Relaxed structures: Pm-3m SrTiO3(100) on Fdd2 PtF4(010)

5 cells of SrTiO3(100) on 3 of PtF4(010), with [011] along [001]; the film is strained by +0.4% and +0.3% in the plane and +0.0% along its normal. The learned potential PET-MAD placed the film on the substrate, for up to three pairs of terminations. DFT then relaxed up to 6 Å on each side of the interface, with the rest of the substrate held and the rest of the film rigid, and the same atoms of each slab alone.

The interface (96 F, 75 O, 24 Pt, 25 Sr and 25 Ti atoms), relaxed in r2SCAN+rVV10:
245
Lattice="-2.8441 4.7468 0 -10.4616 -9.4936 0 0 0 53.76" pbc="T T F"
F -8.916 -4.645 7.369
F -6.377 0.102 7.369
F -0.994 0.102 7.369
F -11.729 -4.642 8.06
F -6.346 -4.642 8.06
F -3.807 0.105 8.06
Pt -10.499 -9.12 8.957
Pt -7.96 -4.373 8.957
Pt -5.421 0.374 8.957
F -8.193 -6.143 9.502
F -5.654 -1.396 9.502
F -3.114 3.351 9.502
F -9.724 -3.901 9.844
F -4.341 -3.901 9.844
F -1.802 0.845 9.844
F -10.935 -6.331 10.492
F -8.396 -1.584 10.492
F -3.012 -1.585 10.492
F -12.355 -3.938 10.652
F -6.972 -3.938 10.652
F -4.433 0.809 10.652
Pt -10.639 -4.694 11.39
Pt -5.255 -4.694 11.39
Pt -2.716 0.053 11.39
F -9.008 -5.293 12.116
F -6.468 -0.546 12.116
F -1.085 -0.546 12.116
F -10.405 -2.874 12.251
F -5.021 -2.874 12.251
F -2.482 1.872 12.251
F -10.291 -7.63 13.018
F -11.66 -5.269 12.971
F -6.277 -5.269 12.971
F -7.752 -2.883 13.018
F -3.738 -0.523 12.971
F -5.212 1.864 13.018
Pt -9.36 -2.348 13.827
Pt -3.976 -2.348 13.827
Pt -1.437 2.399 13.827
F -8.251 -6.418 14.64
F -9.681 -4.027 14.629
F -5.712 -1.671 14.64
F -7.142 0.72 14.629
F -1.758 0.72 14.629
F -3.173 3.076 14.64
F -10.943 -6.418 15.413
F -12.373 -4.027 15.423
F -6.989 -4.027 15.423
F -8.403 -1.671 15.413
F -3.02 -1.671 15.413
F -4.45 0.72 15.423
Pt -9.207 -7.095 16.226
Pt -6.668 -2.348 16.226
Pt -4.129 2.399 16.226
F -8.986 -5.245 17.039
F -10.419 -2.857 17.028
F -5.036 -2.857 17.028
F -6.446 -0.499 17.039
F -1.063 -0.499 17.039
F -2.497 1.89 17.028
F -10.255 -7.619 17.811
F -11.689 -5.23 17.822
F -6.306 -5.23 17.822
F -7.716 -2.872 17.811
F -3.766 -0.483 17.822
F -5.177 1.875 17.811
Pt -7.937 -4.722 18.625
Pt -5.398 0.025 18.625
Pt -0.015 0.025 18.625
F -8.259 -6.401 19.427
F -9.673 -4.045 19.438
F -5.72 -1.654 19.427
F -7.134 0.702 19.438
F -1.751 0.702 19.438
F -3.18 3.093 19.427
F -10.95 -6.401 20.221
F -12.365 -4.045 20.21
F -6.981 -4.045 20.21
F -8.411 -1.654 20.221
F -3.028 -1.654 20.221
F -4.442 0.702 20.21
Pt -10.629 -4.722 21.023
Pt -5.246 -4.722 21.023
Pt -2.707 0.025 21.023
F -9.016 -5.245 21.841
F -10.363 -2.869 21.773
F -6.491 -0.516 21.835
F -5.028 -2.92 21.935
F -1.119 -0.522 21.864
F -2.503 1.839 21.91
F -11.671 -5.275 22.604
F -3.69 -0.549 22.623
F -6.223 -5.282 22.657
F -7.677 -2.95 22.797
F -10.349 -7.759 22.868
F -5.309 1.582 23.05
Pt -9.363 -2.387 23.414
Pt -4.062 -2.345 23.607
Pt -1.501 2.404 23.553
F -8.376 -6.643 24.01
F -9.89 -4.186 24.138
F -5.767 -1.365 24.134
F -3.337 3.027 24.172
F -2.029 0.626 24.461
F -4.693 -4.029 24.671
F -8.464 -1.939 25.149
F -10.957 -6.484 25.237
F -3.128 -1.73 25.306
Pt -9.161 -5.51 25.429
F -7.527 -4.583 25.582
Pt -6.861 -0.852 25.7
Pt -1.379 -0.798 25.681
F -13.099 -4.611 26.209
F -5.396 0.216 26.338
F -6.284 -2.412 26.691
F -8.588 -6.761 26.771
F -9.938 -4.466 26.838
F -3.637 2.602 26.953
F -8.082 -0.358 27.115
F -2.231 0.139 27.125
Sr -4.178 0.697 28.68
Sr -5.179 -3.154 28.821
Sr -9.041 -2.252 28.77
Sr -3.091 4.506 28.846
Sr -9.841 -5.976 28.934
O -7.567 -4.543 28.878
O -2.983 -1.912 28.902
O -1.567 2.237 28.899
O -11.327 -3.638 28.953
O -6.234 -0.72 28.96
Ti -7.477 -4.55 30.692
Ti -2.763 -1.73 30.679
Ti -6.499 -0.754 30.73
O -8.412 -0.311 30.72
O -2.245 0.179 30.674
Ti -1.781 2.079 30.686
O -3.671 2.561 30.699
O -7.952 -6.455 30.825
Ti -11.288 -3.618 30.782
O -6.981 -2.668 30.803
O -10.332 -7.889 30.915
O -11.755 -5.503 30.925
O -9.377 -4.078 30.857
O -4.606 -1.25 31.009
O -6.043 1.124 30.971
Sr -9.851 -5.985 32.745
Sr -5.105 -3.146 32.739
Sr -8.891 -2.182 32.717
Sr -0.361 -0.299 32.726
Sr -4.134 0.669 32.721
O -7.445 -4.562 32.792
O -11.254 -3.587 32.818
O -2.645 -1.679 32.803
O -6.576 -0.789 32.817
O -1.821 2.048 32.791
O -10.327 -7.885 34.701
O -7.951 -6.461 34.701
O -11.749 -5.511 34.701
O -5.574 -5.037 34.701
Ti -7.473 -4.562 34.701
O -9.373 -4.088 34.701
Ti -11.272 -3.613 34.701
O -6.996 -2.663 34.701
Ti -2.72 -1.714 34.701
O -4.619 -1.239 34.701
Ti -6.519 -0.765 34.701
O -2.243 0.185 34.701
O -6.041 1.134 34.701
Ti -1.765 2.083 34.701
O -3.664 2.558 34.701
Sr -9.85 -5.986 36.652
O -7.473 -4.562 36.652
O -11.272 -3.613 36.652
Sr -5.096 -3.138 36.652
Sr -8.895 -2.189 36.652
O -2.72 -1.714 36.652
O -6.519 -0.765 36.652
Sr -0.343 -0.29 36.652
Sr -4.142 0.659 36.652
O -1.765 2.083 36.652
O -10.327 -7.885 38.603
O -7.951 -6.461 38.603
O -11.749 -5.511 38.603
O -5.574 -5.037 38.603
Ti -7.473 -4.562 38.603
O -9.373 -4.088 38.603
Ti -11.272 -3.613 38.603
O -6.996 -2.663 38.603
Ti -2.72 -1.714 38.603
O -4.619 -1.239 38.603
Ti -6.519 -0.765 38.603
O -2.243 0.185 38.603
O -6.041 1.134 38.603
Ti -1.765 2.083 38.603
O -3.664 2.558 38.603
Sr -9.85 -5.986 40.554
O -7.473 -4.562 40.554
O -11.272 -3.613 40.554
Sr -5.096 -3.138 40.554
Sr -8.895 -2.189 40.554
O -2.72 -1.714 40.554
O -6.519 -0.765 40.554
Sr -0.343 -0.29 40.554
Sr -4.142 0.659 40.554
O -1.765 2.083 40.554
O -10.3 -7.881 42.49
O -7.92 -6.457 42.488
O -11.718 -5.508 42.488
O -5.546 -5.033 42.49
Ti -7.53 -4.573 42.473
O -9.345 -4.084 42.49
Ti -11.329 -3.623 42.473
O -6.965 -2.66 42.488
Ti -2.776 -1.724 42.473
O -4.591 -1.235 42.49
Ti -6.575 -0.775 42.473
O -2.211 0.188 42.488
O -6.01 1.138 42.488
Ti -1.822 2.073 42.473
O -3.637 2.562 42.49
O -7.448 -4.554 44.437
O -11.247 -3.605 44.437
O -2.695 -1.706 44.437
O -6.494 -0.757 44.437
O -1.74 2.091 44.437
Sr -9.897 -6.006 44.538
Sr -5.143 -3.158 44.538
Sr -8.942 -2.209 44.538
Sr -0.39 -0.31 44.538
Sr -4.189 0.639 44.538
Ti -7.556 -4.607 46.274
Ti -11.355 -3.658 46.274
Ti -2.803 -1.759 46.274
Ti -6.602 -0.81 46.274
Ti -1.848 2.038 46.274
O -10.271 -7.865 46.361
O -7.901 -6.427 46.364
O -11.699 -5.478 46.364
O -9.316 -4.067 46.361
O -6.946 -2.63 46.364
O -4.563 -1.219 46.361
O -8.362 -0.27 46.361
O -2.192 0.218 46.364
O -5.991 1.167 46.364
O -3.608 2.578 46.361

The strained slab of Pm-3m SrTiO3(100) alone (75 O, 25 Sr and 25 Ti atoms), relaxed in r2SCAN+rVV10:
125
Lattice="-2.8441 4.7468 0 -10.4616 -9.4936 0 0 0 30.72" pbc="T T F"
O -7.478 -4.558 6.607
O -11.277 -3.609 6.607
O -2.725 -1.71 6.606
O -6.525 -0.76 6.607
O -1.771 2.088 6.606
Sr -9.86 -5.981 6.824
Sr -5.105 -3.134 6.825
Sr -8.905 -2.184 6.825
Sr -0.352 -0.286 6.824
Sr -4.151 0.664 6.824
Ti -7.482 -4.557 8.507
Ti -11.281 -3.608 8.507
Ti -2.728 -1.71 8.507
Ti -6.527 -0.76 8.507
Ti -1.773 2.088 8.507
O -10.335 -7.881 8.553
O -7.957 -6.457 8.553
O -11.756 -5.507 8.553
O -5.581 -5.033 8.553
O -9.38 -4.083 8.553
O -7.002 -2.659 8.553
O -4.626 -1.235 8.553
O -2.25 0.189 8.553
O -6.048 1.139 8.553
O -3.672 2.563 8.553
O -7.479 -4.558 10.508
O -11.279 -3.608 10.508
O -2.726 -1.709 10.508
O -6.525 -0.76 10.508
O -1.772 2.088 10.508
Sr -9.858 -5.982 10.556
Sr -5.104 -3.133 10.556
Sr -8.903 -2.183 10.556
Sr -0.35 -0.287 10.556
Sr -4.149 0.664 10.555
O -10.334 -7.88 12.446
O -7.957 -6.456 12.446
O -11.756 -5.507 12.446
O -5.58 -5.032 12.446
Ti -7.48 -4.557 12.446
O -9.379 -4.083 12.446
Ti -11.279 -3.608 12.446
O -7.003 -2.659 12.446
Ti -2.726 -1.709 12.446
O -4.626 -1.235 12.446
Ti -6.525 -0.76 12.446
O -2.249 0.189 12.446
O -6.048 1.139 12.446
Ti -1.772 2.088 12.446
O -3.671 2.563 12.446
Sr -9.857 -5.981 14.397
O -7.48 -4.557 14.397
O -11.279 -3.608 14.397
Sr -5.103 -3.133 14.397
Sr -8.902 -2.184 14.397
O -2.726 -1.709 14.397
O -6.525 -0.76 14.397
Sr -0.35 -0.285 14.397
Sr -4.149 0.664 14.397
O -1.772 2.088 14.397
O -10.334 -7.88 16.348
O -7.957 -6.456 16.348
O -11.756 -5.507 16.348
O -5.58 -5.032 16.348
Ti -7.48 -4.557 16.348
O -9.379 -4.083 16.348
Ti -11.279 -3.608 16.348
O -7.003 -2.659 16.348
Ti -2.726 -1.709 16.348
O -4.626 -1.235 16.348
Ti -6.525 -0.76 16.348
O -2.249 0.189 16.348
O -6.048 1.139 16.348
Ti -1.772 2.088 16.348
O -3.671 2.563 16.348
Sr -9.857 -5.981 18.299
O -7.48 -4.557 18.299
O -11.279 -3.608 18.299
Sr -5.103 -3.133 18.299
Sr -8.902 -2.184 18.299
O -2.726 -1.709 18.299
O -6.525 -0.76 18.299
Sr -0.35 -0.285 18.299
Sr -4.149 0.664 18.299
O -1.772 2.088 18.299
O -10.306 -7.876 20.234
O -7.926 -6.452 20.233
O -11.725 -5.503 20.233
O -5.553 -5.028 20.234
Ti -7.537 -4.568 20.217
O -9.351 -4.079 20.234
Ti -11.335 -3.618 20.217
O -6.972 -2.655 20.233
Ti -2.783 -1.72 20.217
O -4.598 -1.231 20.234
Ti -6.582 -0.77 20.217
O -2.218 0.193 20.233
O -6.017 1.143 20.233
Ti -1.828 2.078 20.217
O -3.643 2.567 20.234
O -7.455 -4.55 22.181
O -11.254 -3.6 22.181
O -2.701 -1.702 22.181
O -6.5 -0.752 22.181
O -1.747 2.096 22.181
Sr -9.903 -6.002 22.282
Sr -5.15 -3.154 22.282
Sr -8.949 -2.204 22.282
Sr -0.397 -0.305 22.282
Sr -4.195 0.644 22.282
Ti -7.563 -4.602 24.019
Ti -11.362 -3.653 24.019
Ti -2.809 -1.754 24.019
Ti -6.608 -0.805 24.019
Ti -1.855 2.043 24.019
O -10.278 -7.86 24.106
O -7.907 -6.423 24.109
O -11.706 -5.473 24.109
O -5.524 -5.012 24.106
O -9.323 -4.063 24.106
O -6.952 -2.625 24.109
O -4.57 -1.215 24.106
O -2.199 0.223 24.109
O -5.998 1.172 24.109
O -3.615 2.583 24.106

The interface (96 F, 75 O, 24 Pt, 25 Sr and 25 Ti atoms), relaxed in r2SCAN+rVV10:
245
Lattice="-2.8441 4.7468 0 -10.4616 -9.4936 0 0 0 53.76" pbc="T T F"
F -8.916 -4.645 7.331
F -6.377 0.102 7.331
F -0.994 0.102 7.331
F -11.729 -4.642 8.022
F -6.346 -4.642 8.022
F -3.807 0.105 8.022
Pt -10.499 -9.12 8.919
Pt -7.96 -4.373 8.919
Pt -5.421 0.374 8.919
F -8.193 -6.143 9.464
F -5.654 -1.396 9.464
F -3.114 3.351 9.464
F -9.724 -3.901 9.806
F -4.341 -3.901 9.806
F -1.802 0.845 9.806
F -10.935 -6.331 10.454
F -8.396 -1.584 10.454
F -3.012 -1.585 10.454
F -12.355 -3.938 10.614
F -6.972 -3.938 10.614
F -4.433 0.809 10.614
Pt -10.639 -4.694 11.352
Pt -5.255 -4.694 11.352
Pt -2.716 0.053 11.352
F -9.008 -5.293 12.078
F -6.468 -0.546 12.078
F -1.085 -0.546 12.078
F -10.405 -2.874 12.213
F -5.021 -2.874 12.213
F -2.482 1.872 12.213
F -11.66 -5.269 12.933
F -6.277 -5.269 12.933
F -3.738 -0.523 12.933
F -10.291 -7.63 12.98
F -7.752 -2.883 12.98
F -5.212 1.864 12.98
Pt -9.36 -2.348 13.789
Pt -3.976 -2.348 13.789
Pt -1.437 2.399 13.789
F -8.251 -6.418 14.602
F -9.681 -4.027 14.591
F -5.712 -1.671 14.602
F -7.142 0.72 14.591
F -1.758 0.72 14.591
F -3.173 3.076 14.602
F -10.943 -6.418 15.374
F -12.373 -4.027 15.385
F -6.989 -4.027 15.385
F -8.403 -1.671 15.374
F -3.02 -1.671 15.374
F -4.45 0.72 15.385
Pt -9.207 -7.095 16.188
Pt -6.668 -2.348 16.188
Pt -4.129 2.399 16.188
F -8.986 -5.245 17.001
F -10.419 -2.857 16.99
F -5.036 -2.857 16.99
F -6.446 -0.499 17.001
F -1.063 -0.499 17.001
F -2.497 1.89 16.99
F -10.255 -7.619 17.773
F -11.689 -5.23 17.784
F -6.306 -5.23 17.784
F -7.716 -2.872 17.773
F -3.766 -0.483 17.784
F -5.177 1.875 17.773
Pt -7.937 -4.722 18.586
Pt -5.398 0.025 18.586
Pt -0.015 0.025 18.586
F -8.259 -6.401 19.389
F -9.673 -4.045 19.399
F -5.72 -1.654 19.389
F -7.134 0.702 19.399
F -1.751 0.702 19.399
F -3.18 3.093 19.389
F -10.95 -6.401 20.183
F -12.365 -4.045 20.172
F -6.981 -4.045 20.172
F -8.411 -1.654 20.183
F -3.028 -1.654 20.183
F -4.442 0.702 20.172
Pt -10.629 -4.722 20.985
Pt -5.246 -4.722 20.985
Pt -2.707 0.025 20.985
F -9.025 -5.221 21.833
F -6.483 -0.496 21.8
F -1.091 -0.48 21.791
F -2.442 1.846 21.821
F -10.472 -2.908 21.878
F -4.994 -2.937 21.908
F -6.37 -5.275 22.518
F -11.701 -5.215 22.535
F -7.826 -2.742 22.459
F -10.234 -7.6 22.574
F -3.732 -0.535 22.564
F -5.06 1.859 22.552
Pt -11.86 -7.04 23.361
Pt -3.812 -2.385 23.422
Pt -9.376 -2.299 23.411
F -9.657 -4.035 24.289
F -6.767 0.708 24.305
F -1.64 0.815 24.251
F -3.019 3.14 24.272
F -8.294 -6.704 24.417
F -5.425 -1.746 24.436
F -7.117 -4.033 24.534
F -8.259 -1.458 24.77
F -11.073 -6.147 24.923
F -2.743 -1.635 24.886
Pt -9.336 -5.61 25.721
Pt -6.816 -2.544 25.673
Pt -4.008 2.304 25.773
F -5.485 -3.511 26.581
F -8.322 -3.027 26.712
F -9.572 -7.155 26.753
F -7.71 -5.404 26.77
F -10.588 -4.591 26.794
F -2.435 1.629 26.799
F -6.474 -1.093 26.961
F -5.335 1.669 27.031
O -10.369 -8.628 28.786
O -2.235 -0.544 28.831
Ti -1.78 1.232 28.777
O -11.752 -6.235 28.902
Ti -7.383 -5.445 28.901
Ti -11.159 -4.482 28.887
Ti -6.429 -1.636 28.918
O -6.962 -3.402 28.996
O -10.755 -2.479 28.967
O -4.605 -1.986 28.986
O -8.434 -1.048 28.958
Ti -5.536 2.123 28.951
O -9.367 -4.874 29.071
O -3.681 1.81 29.126
O -6.043 0.384 29.172
Sr -9.833 -6.828 30.731
Sr -3.156 3.678 30.731
O -7.427 -5.34 30.827
O -11.34 -4.369 30.794
Sr -5.085 -3.96 30.805
Sr -8.848 -3.006 30.776
O -6.529 -1.567 30.849
Sr -4.088 -0.146 30.793
O -1.692 1.277 30.781
O -2.731 -2.365 30.86
Ti -7.444 -5.374 32.746
O -9.373 -4.866 32.738
Ti -11.248 -4.421 32.744
O -6.017 0.373 32.749
Ti -1.731 1.28 32.718
O -3.646 1.798 32.742
O -10.311 -8.641 32.789
O -11.745 -6.276 32.753
O -7.001 -3.436 32.787
O -10.775 -2.49 32.764
O -4.615 -2.013 32.795
Ti -6.489 -1.572 32.754
O -8.404 -1.047 32.792
O -2.231 -0.567 32.803
Ti -5.529 2.236 32.753
Sr -9.834 -6.762 34.7
O -7.457 -5.338 34.7
O -11.256 -4.389 34.7
Sr -5.08 -3.914 34.7
Sr -8.879 -2.965 34.7
O -6.502 -1.541 34.7
Sr -4.126 -0.117 34.7
O -1.749 1.307 34.7
O -5.548 2.257 34.7
Sr -3.171 3.681 34.7
O -10.311 -8.661 36.651
O -11.733 -6.288 36.651
Ti -7.457 -5.338 36.651
O -9.356 -4.864 36.651
Ti -11.256 -4.389 36.651
O -6.98 -3.44 36.651
O -10.778 -2.49 36.651
O -4.603 -2.015 36.651
Ti -6.502 -1.541 36.651
O -8.402 -1.066 36.651
O -2.226 -0.592 36.651
O -6.025 0.358 36.651
Ti -1.749 1.307 36.651
O -3.648 1.782 36.651
Ti -5.548 2.257 36.651
Sr -9.834 -6.762 38.602
O -7.457 -5.338 38.602
O -11.256 -4.389 38.602
Sr -5.08 -3.914 38.602
Sr -8.879 -2.965 38.602
O -6.502 -1.541 38.602
Sr -4.126 -0.117 38.602
O -1.749 1.307 38.602
O -5.548 2.257 38.602
Sr -3.171 3.681 38.602
O -10.311 -8.661 40.553
O -11.733 -6.288 40.553
Ti -7.457 -5.338 40.553
O -9.356 -4.864 40.553
Ti -11.256 -4.389 40.553
O -6.98 -3.44 40.553
O -10.778 -2.49 40.553
O -4.603 -2.015 40.553
Ti -6.502 -1.541 40.553
O -8.402 -1.066 40.553
O -2.226 -0.592 40.553
O -6.025 0.358 40.553
Ti -1.749 1.307 40.553
O -3.648 1.782 40.553
Ti -5.548 2.257 40.553
Sr -9.836 -6.759 42.437
Sr -5.082 -3.91 42.437
Sr -8.881 -2.961 42.437
Sr -4.127 -0.113 42.437
Sr -3.173 3.684 42.437
O -7.456 -5.341 42.482
O -11.255 -4.392 42.482
O -6.502 -1.544 42.482
O -1.748 1.304 42.482
O -5.547 2.254 42.482
O -10.311 -8.665 44.444
O -11.736 -6.289 44.444
O -9.357 -4.868 44.444
O -6.982 -3.441 44.444
O -10.781 -2.492 44.444
O -4.603 -2.02 44.444
O -8.402 -1.07 44.444
O -2.229 -0.593 44.444
O -6.027 0.356 44.444
O -3.648 1.778 44.444
Ti -7.468 -5.337 44.491
Ti -11.267 -4.388 44.491
Ti -6.513 -1.54 44.491
Ti -1.76 1.309 44.491
Ti -5.559 2.258 44.491
Sr -9.842 -6.759 46.171
Sr -5.089 -3.911 46.171
Sr -8.888 -2.962 46.171
Sr -4.134 -0.113 46.171
Sr -3.18 3.684 46.171
O -7.456 -5.343 46.385
O -11.255 -4.394 46.385
O -6.502 -1.546 46.385
O -1.748 1.302 46.385
O -5.547 2.252 46.385

The strained slab of Pm-3m SrTiO3(100) alone (75 O, 25 Sr and 25 Ti atoms), relaxed in r2SCAN+rVV10:
125
Lattice="-2.8441 4.7468 0 -10.4616 -9.4936 0 0 0 30.72" pbc="T T F"
O -10.243 -8.611 6.617
O -11.672 -6.225 6.617
O -9.289 -4.814 6.617
O -6.919 -3.377 6.617
O -10.719 -2.427 6.617
O -4.535 -1.965 6.617
O -8.334 -1.016 6.617
O -2.166 -0.529 6.617
O -5.964 0.421 6.616
O -3.581 1.832 6.617
Ti -7.525 -5.358 6.696
Ti -11.324 -4.409 6.696
Ti -2.772 -2.51 6.696
Ti -6.571 -1.56 6.696
Ti -1.817 1.288 6.696
Sr -9.862 -6.757 8.426
Sr -5.109 -3.909 8.425
Sr -8.907 -2.96 8.425
Sr -4.154 -0.112 8.425
Sr -3.199 3.686 8.425
O -7.423 -5.3 8.534
O -11.222 -4.351 8.534
O -6.468 -1.503 8.534
O -1.715 1.345 8.534
O -5.514 2.295 8.534
O -10.28 -8.622 10.487
O -11.699 -6.25 10.488
Ti -7.496 -5.343 10.499
O -9.325 -4.825 10.488
Ti -11.295 -4.394 10.499
O -6.945 -3.402 10.488
O -10.744 -2.452 10.488
O -4.572 -1.977 10.488
Ti -6.542 -1.546 10.499
O -8.37 -1.028 10.487
O -2.192 -0.554 10.488
O -5.991 0.396 10.488
Ti -1.788 1.302 10.499
O -3.617 1.821 10.488
Ti -5.587 2.252 10.499
Sr -9.825 -6.738 12.423
O -7.448 -5.314 12.423
O -11.247 -4.364 12.423
Sr -5.071 -3.89 12.423
Sr -8.87 -2.94 12.423
O -6.493 -1.516 12.423
Sr -4.117 -0.092 12.423
O -1.74 1.332 12.423
O -5.539 2.281 12.423
Sr -3.162 3.705 12.423
O -10.302 -8.636 14.374
O -11.724 -6.263 14.374
Ti -7.448 -5.314 14.374
O -9.347 -4.839 14.374
Ti -11.247 -4.364 14.374
O -6.971 -3.415 14.374
O -10.77 -2.466 14.374
O -4.594 -1.991 14.374
Ti -6.493 -1.516 14.374
O -8.393 -1.042 14.374
O -2.217 -0.567 14.374
O -6.016 0.382 14.374
Ti -1.74 1.332 14.374
O -3.639 1.807 14.374
Ti -5.539 2.281 14.374
Sr -9.825 -6.738 16.325
O -7.448 -5.314 16.325
O -11.247 -4.364 16.325
Sr -5.071 -3.89 16.325
Sr -8.87 -2.94 16.325
O -6.493 -1.516 16.325
Sr -4.117 -0.092 16.325
O -1.74 1.332 16.325
O -5.539 2.281 16.325
Sr -3.162 3.705 16.325
O -10.302 -8.636 18.276
O -11.724 -6.263 18.276
Ti -7.448 -5.314 18.276
O -9.347 -4.839 18.276
Ti -11.247 -4.364 18.276
O -6.971 -3.415 18.276
O -10.77 -2.466 18.276
O -4.594 -1.991 18.276
Ti -6.493 -1.516 18.276
O -8.393 -1.042 18.276
O -2.217 -0.567 18.276
O -6.016 0.382 18.276
Ti -1.74 1.332 18.276
O -3.639 1.807 18.276
Ti -5.539 2.281 18.276
Sr -9.827 -6.734 20.161
O -7.448 -5.316 20.205
O -11.246 -4.367 20.205
Sr -5.073 -3.886 20.161
Sr -8.872 -2.937 20.161
O -6.493 -1.519 20.205
Sr -4.119 -0.089 20.161
O -1.74 1.329 20.205
O -5.538 2.278 20.205
Sr -3.164 3.709 20.161
O -10.302 -8.64 22.168
O -11.727 -6.265 22.168
Ti -7.459 -5.312 22.214
O -9.348 -4.843 22.168
Ti -11.258 -4.363 22.214
O -6.973 -3.417 22.168
O -10.772 -2.467 22.168
O -4.594 -1.995 22.168
Ti -6.505 -1.515 22.214
O -8.393 -1.046 22.168
O -2.22 -0.569 22.168
O -6.018 0.381 22.168
Ti -1.751 1.333 22.214
O -3.639 1.802 22.168
Ti -5.55 2.283 22.214
Sr -9.833 -6.734 23.895
Sr -5.08 -3.886 23.895
Sr -8.879 -2.937 23.895
Sr -4.125 -0.089 23.895
Sr -3.171 3.709 23.895
O -7.447 -5.319 24.109
O -11.246 -4.369 24.109
O -6.493 -1.521 24.109
O -1.739 1.327 24.109
O -5.538 2.276 24.109
